Relaxed structures: Zn4SeSPo2

A uniaxial stress strained Zn4SeSPo2 along [110]. Positive strain is tensile. The atoms and the rest of the lattice relaxed, so that the only stress is the imposed one.

Zn4SeSPo2 (I-4), relaxed in HSE06 (our DFT code):
{"group": "I-4", "cell": {"a": 5.963, "c": 11.824}, "sites": [["Po", "2a", 0, 0, 0], ["Po", "2c", 0, 0.5, 0.25], ["S", "2b", 0, 0, 0.5], ["Se", "2d", 0, 0.5, 0.75], ["Zn", "8g", 0.2073, 0.7585, 0.6218]]}

Zn4SeSPo2 (I-4), relaxed in GAM (VASP):
{"group": "I-4", "cell": {"a": 6.14, "c": 12.158}, "sites": [["Po", "2a", 0, 0, 0], ["Po", "2c", 0, 0.5, 0.25], ["S", "2b", 0, 0, 0.5], ["Se", "2d", 0, 0.5, 0.75], ["Zn", "8g", 0.2061, 0.76, 0.6214]]}

Zn4SeSPo2 (I-4), relaxed in HSEsol (our DFT code):
{"group": "I-4", "cell": {"a": 5.889, "c": 11.68}, "sites": [["Po", "2a", 0, 0, 0], ["Po", "2c", 0, 0.5, 0.25], ["S", "2b", 0, 0, 0.5], ["Se", "2d", 0, 0.5, 0.75], ["Zn", "8g", 0.2066, 0.7586, 0.6218]]}

Zn4SeSPo2 (I-4), relaxed in PBEsol+D3 (SIESTA):
{"group": "I-4", "cell": {"a": 5.882, "c": 11.676}, "sites": [["Po", "2a", 0, 0, 0], ["Po", "2c", 0, 0.5, 0.25], ["S", "2b", 0, 0, 0.5], ["Se", "2d", 0, 0.5, 0.75], ["Zn", "8g", 0.2028, 0.7593, 0.6211]]}

Zn4SeSPo2 (I-4), +1% uniaxial strain along [110], relaxed in HSE06 (our DFT code):
{"group": "C2", "cell": {"a": 8.429, "b": 11.758, "c": 5.987, "beta": 134.68}, "sites": [["Po", "2a", 0, 0.9992, 0], ["Po", "2b", 0, 0.7495, 0.5], ["S", "2a", 0, 0.4999, 0], ["Se", "2b", 0, 0.2498, 0.5], ["Zn", "4c", 0.2073, 0.3786, 0.4483], ["Zn", "4c", 0.242, 0.6222, 0.0344]]}

Zn4SeSPo2 (I-4), +1% uniaxial strain along [110], relaxed in PBEsol (our DFT code):
{"group": "C2", "cell": {"a": 8.331, "b": 11.607, "c": 5.921, "beta": 134.71}, "sites": [["Po", "2a", 0, 0.9991, 0], ["Po", "2b", 0, 0.7494, 0.5], ["S", "2a", 0, 0.4999, 0], ["Se", "2b", 0, 0.2498, 0.5], ["Zn", "4c", 0.2057, 0.3788, 0.4461], ["Zn", "4c", 0.2417, 0.6221, 0.0357]]}

Zn4SeSPo2 (I-4), +1% uniaxial strain along [110], relaxed in r2SCAN (our DFT code):
{"group": "C2", "cell": {"a": 8.383, "b": 11.708, "c": 5.956, "beta": 134.7}, "sites": [["Po", "2a", 0, 0.9992, 0], ["Po", "2b", 0, 0.7494, 0.5], ["S", "2a", 0, 0.4999, 0], ["Se", "2b", 0, 0.2498, 0.5], ["Zn", "4c", 0.2065, 0.3787, 0.4472], ["Zn", "4c", 0.2419, 0.6221, 0.0351]]}

Zn4SeSPo2 (I-4), +1% uniaxial strain along [110], relaxed in GAM (VASP):
{"group": "C2", "cell": {"a": 8.678, "b": 12.101, "c": 6.169, "beta": 134.7}, "sites": [["Po", "2a", 0, 0.9994, 0], ["Po", "2b", 0, 0.7495, 0.5], ["S", "2a", 0, 0.5, 0], ["Se", "2b", 0, 0.25, 0.5], ["Zn", "4c", 0.2059, 0.3789, 0.4452], ["Zn", "4c", 0.2408, 0.6217, 0.0344]]}

Zn4SeSPo2 (I-4), +1% uniaxial strain along [110], relaxed in PBEsol+D3 (SIESTA):
{"group": "C2", "cell": {"a": 8.314, "b": 11.598, "c": 5.904, "beta": 134.65}, "sites": [["Po", "2a", 0, 0.0012, 0], ["Po", "2b", 0, 0.7506, 0.5], ["S", "2a", 0, 0.5001, 0], ["Se", "2b", 0, 0.2502, 0.5], ["Zn", "4c", 0.2032, 0.3784, 0.962], ["Zn", "4c", 0.2398, 0.6206, 0.4425]]}

Zn4SeSPo2 (I-4), +2% uniaxial strain along [110], relaxed in HSE06 (our DFT code):
{"group": "C2", "cell": {"a": 8.433, "b": 11.685, "c": 6.019, "beta": 134.42}, "sites": [["Po", "2a", 0, 0.9985, 0], ["Po", "2b", 0, 0.7489, 0.5], ["S", "2a", 0, 0.4998, 0], ["Se", "2b", 0, 0.2496, 0.5], ["Zn", "4c", 0.2073, 0.379, 0.4477], ["Zn", "4c", 0.2426, 0.6226, 0.0347]]}

Zn4SeSPo2 (I-4), +2% uniaxial strain along [110], relaxed in PBEsol (our DFT code):
{"group": "C2", "cell": {"a": 8.327, "b": 11.537, "c": 5.949, "beta": 134.41}, "sites": [["Po", "2a", 0, 0.0017, 0], ["Po", "2b", 0, 0.7513, 0.5], ["S", "2a", 0, 0.5002, 0], ["Se", "2b", 0, 0.2503, 0.5], ["Zn", "4c", 0.2063, 0.3775, 0.964], ["Zn", "4c", 0.2398, 0.6208, 0.4455]]}

Zn4SeSPo2 (I-4), +2% uniaxial strain along [110], relaxed in r2SCAN (our DFT code):
{"group": "C2", "cell": {"a": 8.381, "b": 11.639, "c": 5.987, "beta": 134.42}, "sites": [["Po", "2a", 0, 0.9985, 0], ["Po", "2b", 0, 0.7489, 0.5], ["S", "2a", 0, 0.4998, 0], ["Se", "2b", 0, 0.2496, 0.5], ["Zn", "4c", 0.2065, 0.3791, 0.4468], ["Zn", "4c", 0.2425, 0.6225, 0.0354]]}

Zn4SeSPo2 (I-4), +2% uniaxial strain along [110], relaxed in GAM (VASP):
{"group": "C2", "cell": {"a": 8.674, "b": 12.042, "c": 6.198, "beta": 134.4}, "sites": [["Po", "2a", 0, 0.9986, 0], ["Po", "2b", 0, 0.7491, 0.5], ["S", "2a", 0, 0.5001, 0], ["Se", "2b", 0, 0.25, 0.5], ["Zn", "4c", 0.2057, 0.3791, 0.4441], ["Zn", "4c", 0.2416, 0.6219, 0.0349]]}

Zn4SeSPo2 (I-4), +2% uniaxial strain along [110], relaxed in PBEsol+D3 (SIESTA):
{"group": "C2", "cell": {"a": 8.311, "b": 11.517, "c": 5.936, "beta": 134.39}, "sites": [["Po", "2a", 0, 0.002, 0], ["Po", "2b", 0, 0.7514, 0.5], ["S", "2a", 0, 0.5003, 0], ["Se", "2b", 0, 0.2505, 0.5], ["Zn", "4c", 0.2036, 0.3779, 0.9619], ["Zn", "4c", 0.2394, 0.62, 0.4422]]}

Zn4SeSPo2 (I-4), +3% uniaxial strain along [110], relaxed in HSE06 (our DFT code):
{"group": "C2", "cell": {"a": 8.426, "b": 11.621, "c": 6.05, "beta": 134.14}, "sites": [["Po", "2a", 0, 0.0022, 0], ["Po", "2b", 0, 0.7517, 0.5], ["S", "2a", 0, 0.5003, 0], ["Se", "2b", 0, 0.2505, 0.5], ["Zn", "4c", 0.2081, 0.377, 0.9649], ["Zn", "4c", 0.2398, 0.6206, 0.447]]}

Zn4SeSPo2 (I-4), +3% uniaxial strain along [110], relaxed in PBEsol (our DFT code):
{"group": "C2", "cell": {"a": 8.327, "b": 11.469, "c": 5.977, "beta": 134.11}, "sites": [["Po", "2a", 0, 0.0026, 0], ["Po", "2b", 0, 0.752, 0.5], ["S", "2a", 0, 0.5002, 0], ["Se", "2b", 0, 0.2504, 0.5], ["Zn", "4c", 0.2067, 0.3771, 0.9636], ["Zn", "4c", 0.2391, 0.6203, 0.4448]]}

Zn4SeSPo2 (I-4), +3% uniaxial strain along [110], relaxed in r2SCAN (our DFT code):
{"group": "C2", "cell": {"a": 8.384, "b": 11.565, "c": 6.017, "beta": 134.15}, "sites": [["Po", "2a", 0, 0.0022, 0], ["Po", "2b", 0, 0.7518, 0.5], ["S", "2a", 0, 0.5003, 0], ["Se", "2b", 0, 0.2505, 0.5], ["Zn", "4c", 0.2074, 0.3771, 0.9643], ["Zn", "4c", 0.2395, 0.6206, 0.446]]}

Zn4SeSPo2 (I-4), +3% uniaxial strain along [110], relaxed in GAM (VASP):
{"group": "C2", "cell": {"a": 8.673, "b": 11.978, "c": 6.229, "beta": 134.11}, "sites": [["Po", "2a", 0, 0.998, 0], ["Po", "2b", 0, 0.7488, 0.5], ["S", "2a", 0, 0.5002, 0], ["Se", "2b", 0, 0.25, 0.5], ["Zn", "4c", 0.2054, 0.3794, 0.4431], ["Zn", "4c", 0.2424, 0.6221, 0.0354]]}

Zn4SeSPo2 (I-4), +3% uniaxial strain along [110], relaxed in HSEsol (our DFT code):
{"group": "C2", "cell": {"a": 8.323, "b": 11.469, "c": 5.975, "beta": 134.14}, "sites": [["Po", "2a", 0, 0.9977, 0], ["Po", "2b", 0, 0.7482, 0.5], ["S", "2a", 0, 0.4996, 0], ["Se", "2b", 0, 0.2494, 0.5], ["Zn", "4c", 0.2067, 0.3795, 0.4466], ["Zn", "4c", 0.2431, 0.623, 0.0356]]}

Zn4SeSPo2 (I-4), +3% uniaxial strain along [110], relaxed in PBEsol+D3 (SIESTA):
{"group": "C2", "cell": {"a": 8.315, "b": 11.427, "c": 5.968, "beta": 134.12}, "sites": [["Po", "2a", 0, 0.003, 0], ["Po", "2b", 0, 0.752, 0.5], ["S", "2a", 0, 0.5002, 0], ["Se", "2b", 0, 0.2508, 0.5], ["Zn", "4c", 0.2044, 0.3773, 0.9619], ["Zn", "4c", 0.2385, 0.6196, 0.4412]]}

Zn4SeSPo2 (I-4), +3% uniaxial strain along [110], other dimensions held, relaxed in HSE06 (our DFT code):
{"group": "C2", "cell": {"a": 8.43, "b": 11.835, "c": 6.051, "beta": 134.15}, "sites": [["Po", "2a", 0, 0.0019, 0], ["Po", "2b", 0, 0.7516, 0.5], ["S", "2a", 0, 0.5003, 0], ["Se", "2b", 0, 0.2505, 0.5], ["Zn", "4c", 0.2082, 0.3771, 0.9652], ["Zn", "4c", 0.2399, 0.6208, 0.4473]]}

Zn4SeSPo2 (I-4), +3% uniaxial strain along [110], other dimensions held, relaxed in PBEsol (our DFT code):
{"group": "C2", "cell": {"a": 8.332, "b": 11.677, "c": 5.981, "beta": 134.15}, "sites": [["Po", "2a", 0, 0.0023, 0], ["Po", "2b", 0, 0.7516, 0.5], ["S", "2a", 0, 0.5002, 0], ["Se", "2b", 0, 0.2504, 0.5], ["Zn", "4c", 0.2067, 0.3772, 0.9638], ["Zn", "4c", 0.2392, 0.6205, 0.4449]]}

Zn4SeSPo2 (I-4), +3% uniaxial strain along [110], other dimensions held, relaxed in r2SCAN (our DFT code):
{"group": "C2", "cell": {"a": 8.383, "b": 11.777, "c": 6.018, "beta": 134.15}, "sites": [["Po", "2a", 0, 0.0021, 0], ["Po", "2b", 0, 0.7514, 0.5], ["S", "2a", 0, 0.5003, 0], ["Se", "2b", 0, 0.2505, 0.5], ["Zn", "4c", 0.2076, 0.3772, 0.9645], ["Zn", "4c", 0.2397, 0.6207, 0.4463]]}

Zn4SeSPo2 (I-4), +3% uniaxial strain along [110], other dimensions held, relaxed in GAM (VASP):
{"group": "C2", "cell": {"a": 8.683, "b": 12.158, "c": 6.233, "beta": 134.15}, "sites": [["Po", "2a", 0, 0.0018, 0], ["Po", "2b", 0, 0.7511, 0.5], ["S", "2a", 0, 0.4998, 0], ["Se", "2b", 0, 0.25, 0.5], ["Zn", "4c", 0.2073, 0.378, 0.9652], ["Zn", "4c", 0.2377, 0.6208, 0.4435]]}

Zn4SeSPo2 (I-4), +3% uniaxial strain along [110], other dimensions held, relaxed in PBEsol+D3 (SIESTA):
{"group": "C2", "cell": {"a": 8.318, "b": 11.675, "c": 5.971, "beta": 134.15}, "sites": [["Po", "2a", 0, 0.0027, 0], ["Po", "2b", 0, 0.752, 0.5], ["S", "2a", 0, 0.5003, 0], ["Se", "2b", 0, 0.2505, 0.5], ["Zn", "4c", 0.2041, 0.3774, 0.9616], ["Zn", "4c", 0.2382, 0.6198, 0.4412]]}
